Relaxed surfaces of Ta3SiC (Cmcm)

Miller indices refer to the conventional cell with roughly a = 3.3 Å, b = 10.5 Å, c = 8.3 Å. A slab's termination, or an adsorbate's site, needn't be the most stable one. Unless it was free, the lattice is the bulk crystal's, which may come from another functional.

A (130) slab (8 C, 8 Si and 24 Ta atoms), relaxed in RPBE:
40
Lattice="7.267 0 0 0 8.2808 0 0 0 23.2869" pbc="T T F"
Si 1.993 6.211 7.365
C 4.943 0.054 7.92
C 4.943 4.086 7.92
Ta 7.086 4.63 7.913
Ta 4.583 6.211 7.885
Ta 7.086 7.791 7.913
Si 0.738 2.07 8.026
Ta 2.836 0.471 8.332
Ta 2.836 3.669 8.332
Ta 5.428 2.07 8.497
Si 6.91 6.211 9.863
Ta 2.248 6.211 10.054
Ta 4.855 4.592 10.281
Ta 4.855 7.829 10.281
C 2.67 0.011 10.467
C 2.67 4.13 10.467
Ta 0.504 0.447 10.599
Ta 0.504 3.693 10.599
Ta 3.167 2.07 10.9
Si 5.76 2.07 11.003
Si 4.556 6.211 12.284
Ta 7.149 6.211 12.386
Ta 2.544 4.588 12.688
Ta 2.544 7.834 12.688
C 0.379 4.151 12.819
C 0.379 8.27 12.819
Ta 5.461 0.452 13.006
Ta 5.461 3.688 13.006
Ta 0.801 2.07 13.233
Si 3.406 2.07 13.424
Ta 4.888 6.211 14.79
Ta 0.213 4.612 14.955
Ta 0.213 7.809 14.955
Si 2.31 6.211 15.261
Ta 3.23 0.49 15.374
Ta 5.733 2.07 15.401
Ta 3.23 3.651 15.374
C 5.372 4.194 15.366
C 5.372 8.227 15.366
Si 1.055 2.07 15.922

A (130) slab with H added as an adsorbate (8 C, 1 H, 8 Si and 24 Ta atoms), relaxed in RPBE with the first 20 atoms held:
41
Lattice="7.267 0 0 0 8.2808 0 0 0 23.2869" pbc="T T F"
Si 1.993 6.211 6.115
Ta 4.583 6.211 6.635
C 4.943 0.054 6.67
C 4.943 4.086 6.67
Ta 7.086 4.63 6.663
Ta 7.086 7.791 6.663
Si 0.738 2.07 6.776
Ta 2.836 0.471 7.082
Ta 2.836 3.669 7.082
Ta 5.428 2.07 7.247
Si 6.91 6.211 8.613
Ta 2.248 6.211 8.804
Ta 4.855 4.592 9.031
Ta 4.855 7.829 9.031
C 2.67 0.011 9.217
C 2.67 4.13 9.217
Ta 0.504 0.447 9.349
Ta 0.504 3.693 9.349
Ta 3.167 2.07 9.65
Si 5.76 2.07 9.753
Si 4.555 6.211 11.033
Ta 7.145 6.211 11.131
Ta 2.542 4.586 11.437
Ta 2.542 7.835 11.437
C 0.373 4.154 11.57
C 0.373 8.268 11.57
Ta 5.453 0.459 11.762
Ta 5.453 3.682 11.762
Ta 0.786 2.07 11.965
Si 3.389 2.07 12.175
Ta 4.882 6.211 13.532
Ta 0.218 4.601 13.704
Ta 0.218 7.82 13.704
Si 2.306 6.211 13.971
Ta 3.235 0.469 14.142
Ta 3.235 3.671 14.142
C 5.383 4.204 14.113
C 5.383 8.217 14.113
Ta 5.743 2.07 14.186
Si 1.029 2.07 14.659
H 3.965 2.07 15.144

A (130) slab with H added as an adsorbate (8 C, 1 H, 8 Si and 24 Ta atoms), relaxed in RPBE with the first 20 atoms held:
41
Lattice="7.267 0 0 0 8.2808 0 0 0 23.2869" pbc="T T F"
Si 1.993 6.211 6.115
Ta 4.583 6.211 6.635
C 4.943 0.054 6.67
C 4.943 4.086 6.67
Ta 7.086 4.63 6.663
Ta 7.086 7.791 6.663
Si 0.738 2.07 6.776
Ta 2.836 0.471 7.082
Ta 2.836 3.669 7.082
Ta 5.428 2.07 7.247
Si 6.91 6.211 8.613
Ta 2.248 6.211 8.804
Ta 4.855 4.592 9.031
Ta 4.855 7.829 9.031
C 2.67 0.011 9.217
C 2.67 4.13 9.217
Ta 0.504 0.447 9.349
Ta 0.504 3.693 9.349
Ta 3.167 2.07 9.65
Si 5.76 2.07 9.753
Si 4.559 6.211 11.05
Ta 7.152 6.211 11.133
Ta 2.539 4.587 11.438
Ta 2.539 7.835 11.438
C 0.376 4.158 11.583
C 0.376 8.263 11.583
Ta 5.464 0.454 11.755
Ta 5.464 3.686 11.755
Ta 0.793 2.07 11.967
Si 3.395 2.07 12.163
Ta 4.901 6.211 13.56
Ta 0.213 4.616 13.722
Ta 0.213 7.805 13.722
Si 2.33 6.211 13.995
Ta 3.215 0.486 14.112
Ta 3.215 3.655 14.112
C 5.335 4.152 14.09
C 5.335 8.269 14.09
Ta 5.748 2.07 14.164
H 6.703 6.211 14.575
Si 1.053 2.071 14.669

A (130) slab with N added as an adsorbate (8 C, 1 N, 8 Si and 24 Ta atoms), relaxed in RPBE with the first 20 atoms held:
41
Lattice="7.267 0 0 0 8.2808 0 0 0 23.2869" pbc="T T F"
Si 1.993 6.211 6.115
Ta 4.583 6.211 6.635
C 4.943 0.054 6.67
C 4.943 4.086 6.67
Ta 7.086 4.63 6.663
Ta 7.086 7.791 6.663
Si 0.738 2.07 6.776
Ta 2.836 0.471 7.082
Ta 2.836 3.669 7.082
Ta 5.428 2.07 7.247
Si 6.91 6.211 8.613
Ta 2.248 6.211 8.804
Ta 4.855 4.592 9.031
Ta 4.855 7.829 9.031
C 2.67 0.011 9.217
C 2.67 4.13 9.217
Ta 0.504 0.447 9.349
Ta 0.504 3.693 9.349
Ta 3.167 2.07 9.65
Si 5.76 2.07 9.753
Si 4.565 6.211 11.028
Ta 7.153 6.211 11.124
Ta 2.549 4.589 11.422
Ta 2.548 7.832 11.422
C 0.38 4.153 11.573
C 0.38 8.268 11.573
Ta 5.452 0.466 11.774
Ta 5.452 3.675 11.774
Ta 0.793 2.07 11.984
Si 3.381 2.07 12.17
Ta 4.93 6.211 13.516
Ta 0.291 4.599 13.698
Ta 0.291 7.822 13.698
C 5.477 4.216 14.028
Si 2.374 6.211 14.032
C 5.477 8.205 14.028
Ta 3.305 0.53 14.201
Ta 3.306 3.611 14.201
Ta 5.784 2.07 14.307
Si 1.032 2.07 14.666
N 4.049 2.07 15.338
